Relaxed structures: Au3Nb on amorphous SiO2

The learned potential PET-MAD made the oxide and the electrode by melting and quenching. DFT then relaxed the atoms toward forces of 0.1 eV/Å.

A periodic stack of oxide and electrode (Au53Nb17O68Si34), relaxed in r2SCAN:
172
Lattice="10.5 0 0 0 10.5 0 0 0 25.3162" pbc="T T T"
Si 6.063 10.341 0.018
Si 5.941 5.134 0.322
O 8.301 2.915 0.467
Si 3.186 6.261 0.453
O 2.367 4.893 0.803
O 4.717 6.009 0.843
Si 3.397 0.54 0.942
Si 10.207 7.416 0.891
O 8.586 7.569 0.91
O 4.738 10.091 0.922
O 0.014 5.831 0.99
O 7.342 10.276 0.986
O 0.268 3.151 1.211
O 2.741 7.539 1.313
O 2.119 10.122 1.288
O 7.111 5.307 1.431
Si 0.936 4.619 1.509
Si 9.284 2.67 1.729
Si 7.762 6.674 1.98
O 3.504 1.708 2.063
O 0.43 8.284 2.078
Si 1.997 8.733 2.085
O 9.162 1.117 2.274
Si 7.67 0.424 2.426
O 6.711 1.7 2.648
O 6.587 7.552 2.651
O 8.813 3.669 2.904
O 1.054 4.639 3.12
O 8.925 6.403 3.058
O 4.988 3.533 3.409
Si 3.817 2.343 3.534
O 2.744 9.056 3.519
O 7.335 9.863 3.626
Si 6.113 2.436 3.96
O 2.842 6.582 3.952
Si 6.701 8.399 4.024
O 2.428 2.712 4.269
O 4.869 1.439 4.463
Si 8.804 3.662 4.522
Si 1.224 3.773 4.483
Si 3.532 7.994 4.475
Si 9.068 6.626 4.643
O 5.126 8.33 4.576
O 7.388 2.885 4.88
O 10.3 3.06 4.88
O 0.142 7.049 4.911
O 7.854 7.694 4.98
O 8.739 5.133 5.204
Si 1.682 6.518 5.162
O 1.609 4.946 5.551
O 2.653 7.733 5.936
Au 3.422 0.132 7.727
Au 5.824 8.086 7.747
Au 0.681 9.826 7.659
Au 1.379 2.143 7.827
Au 8.369 9.224 7.812
Au 4.297 2.798 7.904
Au 6.358 0.86 7.962
Au 9.139 1.447 7.967
Au 7.091 3.545 8.011
Au 4.996 5.508 8.033
Au 7.933 6.3 8.038
Au 0.225 6.931 7.977
Au 9.96 4.184 8.099
Au 2.309 4.819 8.247
Nb 3.058 7.782 8.221
Au 5.022 9.623 9.802
Nb 2.162 9.413 9.974
Au 10.085 8.683 10.054
Au 2.774 1.678 10.227
Nb 7.95 0.152 10.411
Au 8.558 3.031 10.44
Au 1.762 6.521 10.431
Au 6.679 5.181 10.467
Au 3.978 4.41 10.617
Au 9.528 5.856 10.59
Au 7.501 7.864 10.728
Au 1.052 3.81 10.934
Au 0.132 1.032 11.085
Au 5.455 1.543 11.088
Au 3.933 7.748 11.508
Nb 6.055 9.586 12.331
Nb 9.319 9.502 12.53
Au 3.272 10.471 12.537
Nb 7.958 1.481 12.662
Au 1.362 8.565 12.659
Nb 3.139 2.736 12.758
Nb 5.914 3.685 12.769
Nb 8.35 4.593 12.796
Au 5.93 6.649 12.941
Nb 0.608 5.836 13.062
Au 3.596 5.357 13.432
Au 0.142 3.069 13.537
Au 8.435 7.171 13.691
Nb 5.36 1.147 14.035
Au 4.584 8.761 14.544
Au 10.121 0.628 14.58
Au 7.527 9.722 14.636
Nb 2.367 1.461 14.844
Nb 7.97 2.83 15.006
Nb 6.793 5.138 15.147
Au 2.242 7.037 15.06
Au 10.363 8.445 15.092
Nb 1.946 4.225 15.317
Nb 9.948 5.467 15.317
Nb 4.684 3.202 15.433
Au 6.57 1.091 16.64
Au 10.446 2.634 16.556
Au 3.977 0.146 16.779
Au 1.216 0.086 17.076
Au 6.386 8.875 17.089
Au 8.971 10.17 17.106
Au 3.68 5.265 17.284
Au 3.789 7.984 17.279
Au 8.83 7.368 17.357
Au 2.773 2.587 17.488
Au 8.577 4.518 17.483
Au 6.276 6.256 17.581
Au 1.045 7.876 17.567
Au 5.995 3.515 17.782
Au 0.897 5.113 17.769
O 6.781 10.236 19.643
O 8.703 1.566 19.874
O 1.119 1.862 20.005
O 5.907 7.33 20.083
O 3.721 2.562 20.302
O 6.296 2.408 20.4
Si 7.255 1.089 20.476
O 0.787 5.672 20.496
Si 6.326 8.868 20.466
Si 10.09 1.913 20.632
O 5.083 4.812 20.805
Si 5.028 3.197 21.047
Si 2.366 2.118 21.062
O 9.924 3.436 21.242
Si 5.781 6.2 21.308
Si 0.657 4.427 21.621
O 7.515 8.659 21.615
O 5.315 9.553 21.594
O 10.212 0.741 21.72
Si 1.004 6.759 21.748
O 2.506 7.311 21.728
O 7.246 5.725 21.845
O 1.908 3.442 21.896
O 7.281 0.684 22.078
O 2.704 0.891 22.055
O 0.044 8.013 22.082
O 4.933 6.984 22.456
O 4.843 2.9 22.649
Si 6.679 9.727 22.554
O 0.691 5.537 22.828
Si 3.513 7.591 22.969
Si 10.117 0.526 23.296
O 7.242 2.967 23.391
Si 7.857 5.785 23.352
O 3.324 9.157 23.426
Si 2.603 0.12 23.478
Si 9.737 8.234 23.484
O 8.549 7.194 23.559
O 9.144 9.757 23.592
O 1.034 0.007 23.834
O 8.952 4.648 23.802
O 9.698 1.964 23.895
Si 5.765 2.699 23.967
O 6.365 9.347 24.084
Si 8.612 3.115 24.21
O 3.073 6.656 24.212
O 6.559 5.744 24.292
O 5.822 1.234 24.585
O 3.188 1.024 24.712
O 0.204 7.969 24.766
O 5.41 3.661 25.224

A periodic stack of oxide and electrode (Au53Nb17O68Si34), relaxed in r2SCAN:
172
Lattice="10.5 0 0 0 10.5 0 0 0 27.099" pbc="T T T"
O 7.059 7.851 0.086
O 5.468 5.718 0.367
Si 3.727 8.853 0.47
Si 5.361 4.16 0.785
O 9.564 4.319 0.843
O 6.886 3.622 0.884
Si 0.442 5.193 0.954
Si 6.06 7.054 1.066
O 7.405 10.294 1.172
O 1.783 4.334 1.265
O 4.825 8.055 1.351
O 3.015 9.926 1.431
Si 8.331 3.594 1.631
O 8.736 2.045 1.802
O 2.619 1.985 1.95
O 4.389 4.034 2.084
Si 2.828 3.56 2.228
O 0.199 6.234 2.168
Si 8.227 0.598 2.306
O 6.917 6.626 2.372
Si 2.785 0.511 2.589
O 9.507 10.189 2.654
O 8.056 4.316 3.064
O 1.49 0.071 3.426
O 4.011 0.603 3.646
O 7.278 0.83 3.588
Si 7.583 5.779 3.585
Si -0.001 6.699 3.7
O 2.495 3.917 3.766
O 0.362 8.251 3.801
Si 0.116 9.822 3.762
O 8.941 6.484 4.14
O 5.051 7.945 4.286
O 6.406 5.647 4.715
O 1.077 5.955 4.654
O 0.254 2.327 4.772
Si 2.313 4.973 4.972
Si 4.111 0.845 5.247
Si 6.986 0.79 5.175
O 3.732 5.725 5.241
Si 5.127 6.543 5.164
O 10.079 10.294 5.218
O 5.574 1.549 5.495
Si 5.383 8.848 5.643
O 6.757 9.718 5.589
Si 9.873 1.303 5.758
O 2.83 1.66 5.781
O 8.267 1.495 5.924
Si 1.439 2.478 5.95
O 4.179 9.881 5.969
O 1.858 4.021 6.222
O 5.445 7.449 6.537
O 0.402 1.693 7.004
Au 7.858 3.183 8.914
Au 7.964 8.486 9.006
Au 5.41 7.172 9.186
Au 5.429 4.386 9.294
Au 10.447 4.476 9.264
Au 7.93 5.819 9.251
Au 2.663 7.278 9.281
Au 7.851 0.577 9.389
Au 4.289 1.871 9.4
Au 2.663 4.503 9.414
Au 10.425 7.278 9.403
Au 5.395 9.893 9.372
Au 1.444 2.011 9.471
Au 2.673 9.967 9.544
Au 10.446 10.015 9.473
Au 9.57 2.252 10.904
Nb 6.543 2.363 11.442
Nb 4.139 6.061 11.365
Au 7.446 7.737 11.646
Nb 4.054 3.474 11.765
Nb 6.648 5.035 11.836
Au 9.427 5.603 11.753
Au 2.626 1.156 11.85
Au 1.441 6.785 11.892
Nb 1.179 3.888 11.977
Au 8.857 10.276 12.111
Au 6.016 10.004 12.218
Au 0.991 9.538 12.325
Au 3.602 8.68 12.517
Nb 8.484 3.342 13.201
Nb 0.304 1.736 13.331
Nb 9.566 7.821 13.426
Au 4.879 1.472 13.675
Au 5.496 7.019 13.652
Au 3.033 5.644 13.862
Nb 5.526 4.146 14.081
Nb 7.614 1.061 14.16
Nb 0.355 5.024 14.194
Au 2.575 3.026 14.374
Au 7.949 5.744 14.508
Nb 7.374 8.916 14.478
Au 2.433 0.21 14.571
Nb 1.652 7.918 14.684
Nb 10.07 9.986 14.933
Au 9.982 2.434 15.782
Au 5.124 10.242 15.817
Au 7.331 3.131 16.029
Nb 9.904 7.046 15.998
Au 4.13 7.679 16.035
Nb 4.639 2.673 16.331
Nb 3.261 4.91 16.515
Au 5.92 5.548 16.595
Au 7.82 0.327 16.779
Au 1.964 2.179 17.018
Au 2.064 9.766 17.041
Au 0.494 4.669 17.148
Au 7.408 8.027 17.057
Au 1.756 7.053 17.61
Au 10.003 9.238 17.675
Au 8.454 5.62 17.979
Au 9.035 3.004 18.393
Au 3.938 0.742 18.478
Au 6.426 2.01 18.77
Au 3.94 8.594 18.83
Au 3.866 3.353 18.94
Au 3.958 5.97 19.015
Au 6.323 9.837 19.262
Au 8.765 0.518 19.393
Au 6.398 4.561 19.532
Au 6.484 7.2 19.521
O 0.203 8.156 20.053
O 1.103 2.704 20.627
O 0.605 5.477 20.779
O 1.848 10.479 20.975
Si 0.122 6.954 21.223
Si 0.826 9.204 21.199
Si 0.511 3.997 21.458
Si 1.767 1.527 21.576
O 9.473 3.677 21.756
O 9.17 6.825 21.939
O 9.986 9.845 21.858
O 3.117 2.276 22.138
O 1.17 7.877 22.15
O 6.927 3.532 22.411
O 3.989 7.59 22.457
O 6.799 7.989 22.592
O 8.592 1.32 22.665
Si 8.421 2.909 22.689
O 1.363 4.083 22.847
O 0.765 1.368 22.859
O 3.784 4.964 22.863
Si 9.922 0.475 23.004
Si 2.897 3.611 23.097
Si 8.101 7.154 23.114
Si 5.331 8.107 23.275
Si 3.723 6.413 23.611
O 7.474 5.826 23.77
O 5.144 9.608 23.822
Si 7.059 4.296 23.887
O 8.43 3.452 24.253
O 8.835 7.966 24.291
O 5.069 6.936 24.433
O 9.911 10.356 24.471
O 3.249 3.138 24.598
O 2.482 6.422 24.655
O 5.778 3.986 24.78
O 5.154 1.39 25.052
Si 9.809 8.905 25.165
Si 4.688 2.901 25.295
O 0.761 8.249 25.296
Si 5.381 10.315 25.254
O 6.902 10.049 25.725
Si 1.685 7.085 25.913
O 4.38 9.686 26.348
O 9.198 9.166 26.637
O 0.751 5.989 26.67
O 4.544 3.228 26.853
O 2.685 7.765 26.985
Si 7.634 9.344 26.984

A periodic stack of oxide and electrode (Au53Nb17O68Si34), relaxed in r2SCAN:
172
Lattice="10.5 0 0 0 10.5 0 0 0 27.9875" pbc="T T T"
O 4.74 1.331 0.072
O 7.698 8.224 0.775
Si 9.07 7.364 0.863
Si 6.211 8.767 1.028
O 2.663 0.105 1.083
O 10.069 8.424 1.522
Si 5.313 1.193 1.574
O 6.089 10.278 1.691
O 9.272 6.005 1.753
O 5.631 7.606 1.968
O 5.939 2.642 2.085
O 0.458 0.164 2.215
O 3.627 4.228 2.344
O 1.43 5.853 2.287
Si 2.031 0.508 2.551
O 4.021 1.474 2.639
Si 10.011 9.493 2.706
Si 10.404 5.481 2.81
Si 4.557 3.038 2.937
O 10.346 3.877 3.033
Si 2.793 5.443 3.08
O 8.544 10.081 3.172
O 1.633 1.956 3.256
O 3.828 6.635 3.409
Si 5.34 7.2 3.476
O 2.591 9.914 3.639
Si 0.305 2.616 3.953
O 0.105 8.796 4.034
O 9.437 1.78 4.214
O 6.367 6.143 4.205
O 10.075 6.153 4.243
O 5.517 8.561 4.346
Si 8.45 0.526 4.513
O 4.764 3.351 4.482
O 2.255 4.994 4.514
O 6.899 0.956 4.862
Si 2.874 9.914 5.237
O 3.997 0.615 5.367
O 0.867 3.009 5.44
Si 10.481 9.195 5.591
O 9.168 10.178 5.738
Si 6.713 5.989 5.815
Si 9.915 6.256 5.845
Si 5.561 0.835 5.854
Si 1.739 4.307 5.862
O 3.614 8.64 5.983
Si 5.252 8.571 5.957
O 1.393 9.956 5.968
Si 4.744 3.593 6.092
O 8.318 5.889 6.125
O 5.845 4.743 6.385
O 10.207 7.785 6.36
O 0.6 5.314 6.52
O 6.032 7.29 6.549
O 3.192 3.909 6.573
O 5.869 9.923 6.614
O 5.403 2.219 6.688
Au 8.013 0.752 8.423
Au 2.79 1.679 9.237
Au 10.15 3.352 9.332
Au 2.563 6.921 9.347
Au 2.969 9.534 9.351
Au 0.134 0.675 9.544
Au 5.42 6.848 9.476
Au 5.946 9.45 9.518
Au 2.292 4.23 9.663
Au 5.073 4.201 9.745
Au 0.219 8.447 9.677
Au 5.555 1.591 9.76
Au 7.788 4.486 10.137
Au 8.062 7.265 10.311
Au 0.047 5.832 10.361
Nb 8.268 1.84 10.876
Nb 8.485 9.894 10.899
Au 3.596 5.721 11.604
Nb 4.33 8.42 11.552
Nb 0.968 2.306 11.686
Nb 1.649 9.987 11.804
Nb 3.538 1.373 11.869
Au 6.041 0.168 12.208
Au 6.319 5.904 12.18
Au 6.102 3.007 12.289
Nb 9.948 8.16 12.585
Au 8.932 5.623 12.718
Au 0.968 4.754 13.008
Nb 9.783 0.467 13.102
Au 2.142 7.471 13.085
Nb 7.312 8.442 13.292
Au 8.798 2.964 13.389
Au 3.417 3.771 13.419
Nb 3.92 9.628 13.905
Nb 1.899 1.6 14.184
Au 4.739 6.833 14.162
Au 4.773 1.696 14.536
Au 7.424 0.543 14.638
Au 5.944 4.36 14.722
Nb 1.211 9.439 14.757
Nb 7.791 6.516 15.04
Au 0.295 6.721 15.062
Nb 9.025 8.858 15.424
Au 10.238 4.023 15.587
Au 2.839 5.226 15.734
Au 5.906 8.843 15.74
Au 10.131 1.101 15.834
Au 3.145 7.972 16.146
Au 7.71 2.841 16.297
Nb 3.197 0.23 16.492
Au 1.964 2.769 16.738
Nb 4.681 3.187 16.949
Nb 5.838 0.846 16.978
Au 6.559 5.312 17.219
Au 9.516 6.134 17.423
Au 0.548 8.614 17.48
Au 7.562 7.969 17.828
Au 8.946 10.336 18.166
Au 9.861 2.484 18.253
Au 2.219 6.466 18.284
Au 4.925 7.136 18.353
Au 1.275 0.586 18.629
Au 3.151 9.159 18.863
Au 3.982 1.398 19.083
Au 7.191 1.74 19.176
Au 2.894 3.962 19.19
Au 5.934 9.732 19.166
Au 8.193 4.402 19.322
Au 0.352 4.778 19.401
Au 5.525 4.021 19.471
O 9.034 8.501 20.573
O 1.43 7.855 21.231
O 6.987 6.998 21.424
Si 10.456 8.494 21.463
O 0.246 10.084 21.593
O 4.231 7.583 21.685
O 2.614 5.605 21.895
Si 8.158 8.034 21.904
O 5.183 5.128 22.109
Si 2.66 7.213 22.073
Si 5.561 6.724 22.175
O 0.891 1.944 22.495
O 3.189 3.258 22.744
O 9.618 7.713 22.677
Si 3.722 4.773 22.753
Si 0.394 0.467 22.911
O 7.38 9.003 22.984
Si 1.743 2.954 23.428
O 5.822 7.102 23.732
O 2.441 7.52 23.659
O 0.904 4.309 23.785
O 9.578 0.405 23.919
O 1.327 10.198 24.045
O 3.766 5.358 24.277
Si 6.683 8.346 24.319
O 2.038 2.233 24.835
Si 2.965 6.627 24.924
O 9.799 5.985 25.079
O 5.649 9.307 25.118
Si 0.049 10.234 25.096
Si 0.554 4.967 25.246
O 7.812 7.75 25.314
O 10.179 8.764 25.627
O 1.758 5.938 25.758
Si 9.316 7.38 25.784
O 3.799 7.58 25.919
O 0.241 0.875 26.247
Si 1.182 2.221 26.206
O 0.401 3.666 26.26
Si 4.549 8.969 26.284
O 3.457 10.157 26.534
O 9.413 6.981 27.34
O 2.288 2.011 27.358
Si 3.251 0.759 27.718
O 5.372 8.774 27.653
